Relaxed crystal structures

AgCuHgSiSe4 (I-4), relaxed in r2SCAN+rVV10:
{"group": "I-4", "cell": {"a": 5.836, "c": 11.139}, "sites": [["Ag", "2a", 0, 0, 0], ["Cu", "2b", 0, 0, 0.5], ["Hg", "2c", 0, 0.5, 0.25], ["Si", "2d", 0, 0.5, 0.75], ["Se", "8g", 0.204, 0.2635, 0.6247]]}
